Relaxed crystal structures

Cd2SbAs (Pca21), relaxed in HSE06+D3:
{"group": "Pca2_1", "cell": {"a": 7.98, "b": 6.136, "c": 8.204}, "sites": [["Cd", "4a", 0.1369, 0.2158, 0.867], ["Cd", "4a", 0.8815, 0.3115, 0.1384], ["Sb", "4a", 0.0717, 0.8824, 0.1014], ["As", "4a", 0.9335, 0.6075, 0.8996]]}

Mg3SbAs (P3m1), relaxed in HSE06+D3:
{"group": "P3m1", "cell": {"a": 4.343, "c": 6.803}, "sites": [["Mg", "1a", 0, 0, 0], ["Mg", "1b", "1/3", "2/3", 0.6619], ["Mg", "1c", "2/3", "1/3", 0.3863], ["Sb", "1b", "1/3", "2/3", 0.2291], ["As", "1c", "2/3", "1/3", 0.7754]]}

Mn3SbAs (P3m1), relaxed in HSE06+D3:
{"group": "P3m1", "cell": {"a": 4.205, "c": 6.607}, "sites": [["Mn", "1a", 0, 0, 0], ["Mn", "1b", "1/3", "2/3", 0.663], ["Mn", "1c", "2/3", "1/3", 0.4032], ["Sb", "1b", "1/3", "2/3", 0.2364], ["As", "1c", "2/3", "1/3", 0.786]]}

Cd5InSb2As3 (Cc), relaxed in HSE06+D3:
{"group": "Cc", "cell": {"a": 10.865, "b": 12.303, "c": 8.311, "beta": 100.57}, "sites": [["In", "4a", 0.533, 0.7929, 0.158], ["Cd", "4a", 0.3753, 0.5415, 0.4892], ["Cd", "4a", 0.3325, 0.9118, 0.5868], ["Cd", "4a", 0.4578, 0.7031, 0.8182], ["Cd", "4a", 0.6273, 0.953, 0.5078], ["Cd", "4a", 0.6719, 0.582, 0.4122], ["As", "4a", 0.2441, 0.4052, 0.2437], ["As", "4a", 0.0763, 0.92, 0.5941], ["As", "4a", 0.4252, 0.9248, 0.9081], ["Sb", "4a", 0.1396, 0.7559, 0.1333], ["Sb", "4a", 0.8575, 0.7491, 0.8589]]}

Mg6Sb3As (P3m1), relaxed in HSE06+D3:
{"group": "P3m1", "cell": {"a": 4.411, "c": 13.845}, "sites": [["Mg", "1a", 0, 0, 0], ["Mg", "1a", 0, 0, 0.4869], ["Mg", "1b", "1/3", "2/3", 0.3239], ["Mg", "1b", "1/3", "2/3", 0.8094], ["Mg", "1c", "2/3", "1/3", 0.1878], ["Mg", "1c", "2/3", "1/3", 0.6755], ["Sb", "1b", "1/3", "2/3", 0.1131], ["Sb", "1b", "1/3", "2/3", 0.5998], ["Sb", "1c", "2/3", "1/3", 0.8833], ["As", "1c", "2/3", "1/3", 0.3792]]}

Mg9Sb4As2 (C2/m), relaxed in HSE06+D3:
{"group": "C2/m", "cell": {"a": 16.847, "b": 4.236, "c": 10.316, "beta": 101.99}, "sites": [["Sb", "4i", 0.6269, 0, 0.4864], ["Sb", "4i", 0.6859, 0, 0.1425], ["As", "4i", 0.968, 0, 0.1709], ["Mg", "4i", 0.1194, 0, 0.2807], ["Mg", "4i", 0.8256, 0, 0.0366], ["Mg", "4i", 0.7834, 0, 0.391], ["Mg", "4i", 0.4652, 0, 0.3179], ["Mg", "2b", 0, 0.5, 0]]}

Cd9Sb4As2 (C2/m), relaxed in HSE06+D3:
{"group": "C2/m", "cell": {"a": 17.46, "b": 4.272, "c": 10.598, "beta": 102.94}, "sites": [["Sb", "4i", 0.621, 0, 0.487], ["Sb", "4i", 0.6818, 0, 0.1531], ["As", "4i", 0.9613, 0, 0.1575], ["Cd", "4i", 0.1133, 0, 0.287], ["Cd", "4i", 0.8147, 0, 0.035], ["Cd", "4i", 0.7822, 0, 0.3967], ["Cd", "4i", 0.454, 0, 0.3087], ["Cd", "2b", 0, 0.5, 0]]}

CdSbAs (I212121), relaxed in HSE06+D3:
{"group": "I2_12_12_1", "cell": {"a": 8.669, "b": 7.493, "c": 4.839}, "sites": [["As", "4a", 0.0694, 0, 0.25], ["Sb", "4b", 0.25, 0.771, 0], ["Cd", "4c", 0, 0.25, 0.8796]]}

Zn6SbAs3 (Ia-3), relaxed in HSE06+D3:
{"group": "Ia-3", "cell": {"a": 11.859}, "sites": [["Sb", "8b", 0.25, 0.25, 0.25], ["As", "24d", 0.9919, 0, 0.25], ["Zn", "48e", 0.3979, 0.1363, 0.372]]}
